Relaxed point defects in GaSb (F-43m)

Each is one defect in a periodic cell, named by the atoms that it adds and removes. Nearby atoms may have rearranged, and its site needn't be the most stable one. Unless it was free, the lattice is the bulk crystal's, which may come from another functional.

Ca in place of one Ga atom (CaGa26Sb27, charge -1), relaxed in r2SCAN+rVV10:
54
Lattice="9.1553 0 -9.1553 0 9.1553 -9.1553 9.1553 9.1553 0" pbc="T T T"
Ga 12.047 12.052 -18.282
Ga 15.203 15.207 -18.071
Sb 10.319 10.391 -17.15
Sb 13.611 13.607 -16.791
Sb 16.817 16.838 -16.644
Ga 12.032 9.265 -15.433
Ga 9.187 12.055 -15.419
Ga 12.203 15.227 -15.259
Ga 9.141 6.103 -15.19
Ga 6.095 9.147 -15.182
Ga 15.246 12.209 -15.245
Sb 13.634 10.668 -13.831
Sb 10.672 13.609 -13.849
Sb 10.704 7.674 -13.737
Sb 7.645 10.719 -13.715
Sb 16.784 13.716 -13.71
Sb 13.729 16.76 -13.729
Ga 9.402 15.215 -12.254
Ga 9.173 3.112 -12.167
Ga 6.121 6.105 -12.188
Ga 12.254 6.188 -12.181
Ga 3.127 9.152 -12.204
Ga 9.17 9.173 -12.196
Ga 15.267 9.452 -12.203
Ga 12.222 12.211 -12.219
Ga 6.146 12.266 -12.173
Sb 10.737 4.633 -10.665
Sb 7.645 7.646 -10.666
Sb 4.605 10.724 -10.665
Sb 10.705 10.698 -10.66
Sb 13.755 13.717 -10.678
Sb 13.797 7.691 -10.63
Sb 7.684 13.777 -10.627
Sb 10.821 16.847 -10.63
Sb 16.94 10.794 -10.52
Ga 3.122 6.103 -9.16
Ga 6.139 3.111 -9.132
Ga 9.176 6.12 -9.135
Ga 6.118 9.174 -9.139
Ga 12.25 9.205 -9.101
Ga 9.211 12.229 -9.101
Sb 7.646 4.633 -7.574
Sb 4.577 7.679 -7.602
Sb 10.704 7.657 -7.607
Sb 7.654 10.699 -7.605
Sb 13.784 10.727 -7.579
Sb 10.716 13.792 -7.591
Ga 3.083 3.095 -6.067
Ga 6.133 6.189 -6.055
Ga 9.214 9.207 -6.06
Sb 4.615 4.641 -4.542
Sb 7.686 7.691 -4.514
Sb 10.729 10.728 -4.519
Ca 7.895 7.839 -1.257

Ca in place of one Ga atom (CaGa26Sb27, charge +1), loosely relaxed in r2SCAN+rVV10:
54
Lattice="9.1553 0 -9.1553 0 9.1553 -9.1553 9.1553 9.1553 0" pbc="T T T"
Ga 12.061 12.063 -18.306
Sb 10.467 10.4 -16.991
Sb 13.616 13.594 -16.813
Sb 16.19 16.637 -16.212
Ga 9.169 12.077 -15.397
Ga 12.157 9.25 -15.315
Ga 15.233 12.216 -15.245
Ga 9.046 6.144 -15.092
Sb 10.657 13.611 -13.839
Sb 13.745 16.667 -13.77
Sb 10.68 7.688 -13.718
Sb 13.725 10.661 -13.74
Sb 7.658 10.803 -13.619
Sb 16.793 13.6 -13.631
Ga 6.152 6.057 -12.162
Ga 12.178 6.134 -12.194
Ga 9.148 9.163 -12.173
Ga 15.295 9.246 -12.168
Ga 12.221 12.217 -12.235
Ga 18.291 12.07 -12.084
Sb 11.214 16.677 -11.229
Sb 10.677 4.548 -10.695
Sb 7.645 7.621 -10.666
Sb 13.702 7.681 -10.692
Sb 10.663 10.741 -10.684
Sb 4.694 10.796 -10.656
Sb 13.823 13.618 -10.679
Sb 7.708 13.957 -10.602
Sb 16.962 10.417 -10.495
Ga 3.205 6.153 -9.258
Ga 9.147 6.047 -9.163
Ga 6.143 9.166 -9.158
Ga 12.154 9.162 -9.168
Ga 15.377 12.091 -9.186
Ga 9.149 12.266 -9.156
Ca 9.101 16.997 -9.171
Ga 15.085 6.128 -9.072
Sb 10.651 7.619 -7.66
Sb 13.589 10.818 -7.688
Sb 10.581 13.976 -7.724
Sb 7.617 4.551 -7.631
Sb 4.6 7.686 -7.629
Sb 7.634 10.735 -7.637
Ga 2.969 3.288 -6.179
Ga 12.145 6.045 -6.17
Ga 6.122 6.137 -6.126
Ga 9.153 9.161 -6.145
Ga 5.906 0.403 -5.94
Sb 10.65 10.798 -4.706
Sb 4.568 4.666 -4.587
Sb 7.622 7.682 -4.601
Ga 3.254 0.358 -3.262
Ga 9.249 6.142 -3.211
Ga 6.16 3.274 -2.994

Ca in place of one Ga atom (CaGa26Sb27, atomic moments summing to 0.6 μB), loosely relaxed in r2SCAN+rVV10:
54
Lattice="9.1553 0 -9.1553 0 9.1553 -9.1553 9.1553 9.1553 0" pbc="T T T"
Sb 10.461 10.468 -16.95
Sb 13.595 13.601 -16.849
Sb 16.068 16.209 -16.074
Ga 12.167 9.262 -15.329
Ga 15.252 12.249 -15.273
Ga 9.195 6.059 -15.15
Sb 13.733 10.696 -13.77
Sb 10.688 13.703 -13.82
Sb 13.755 16.805 -13.778
Sb 10.702 7.685 -13.739
Sb 7.675 10.774 -13.697
Sb 16.833 13.625 -13.644
Ga 6.14 6.112 -12.233
Ga 12.198 6.125 -12.207
Ga 9.154 9.172 -12.203
Ga 15.298 9.273 -12.197
Ga 12.225 12.241 -12.248
Ga 18.301 12.099 -12.097
Sb 10.929 16.795 -10.913
Sb 10.68 4.577 -10.689
Sb 7.638 7.642 -10.687
Sb 13.731 7.684 -10.711
Sb 4.623 10.75 -10.689
Sb 10.692 10.723 -10.708
Sb 13.801 13.708 -10.725
Sb 7.701 13.844 -10.688
Sb 16.894 10.534 -10.518
Ga 3.16 6.152 -9.251
Ga 12.055 2.908 -9.161
Ga 6.174 3.044 -9.215
Ga 15.115 6.035 -9.193
Ga 9.156 6.103 -9.163
Ga 6.126 9.187 -9.173
Ga 12.195 9.177 -9.168
Ga 9.169 12.242 -9.173
Ca 8.783 17.233 -8.946
Sb 10.676 7.65 -7.652
Sb 13.684 10.785 -7.693
Sb 10.688 13.847 -7.717
Sb 7.629 4.591 -7.634
Sb 4.593 7.685 -7.643
Sb 7.642 10.728 -7.649
Ga 9.206 3.007 -6.204
Ga 12.208 6.105 -6.15
Ga 6.062 0.242 -6.081
Ga 3.035 3.171 -6.138
Ga 6.129 6.167 -6.123
Ga 9.169 9.191 -6.128
Sb 4.59 4.649 -4.598
Sb 7.643 7.69 -4.588
Sb 10.685 10.753 -4.628
Ga 3.163 0.155 -3.169
Ga 9.253 6.158 -3.148
Ga 6.129 3.167 -3.043
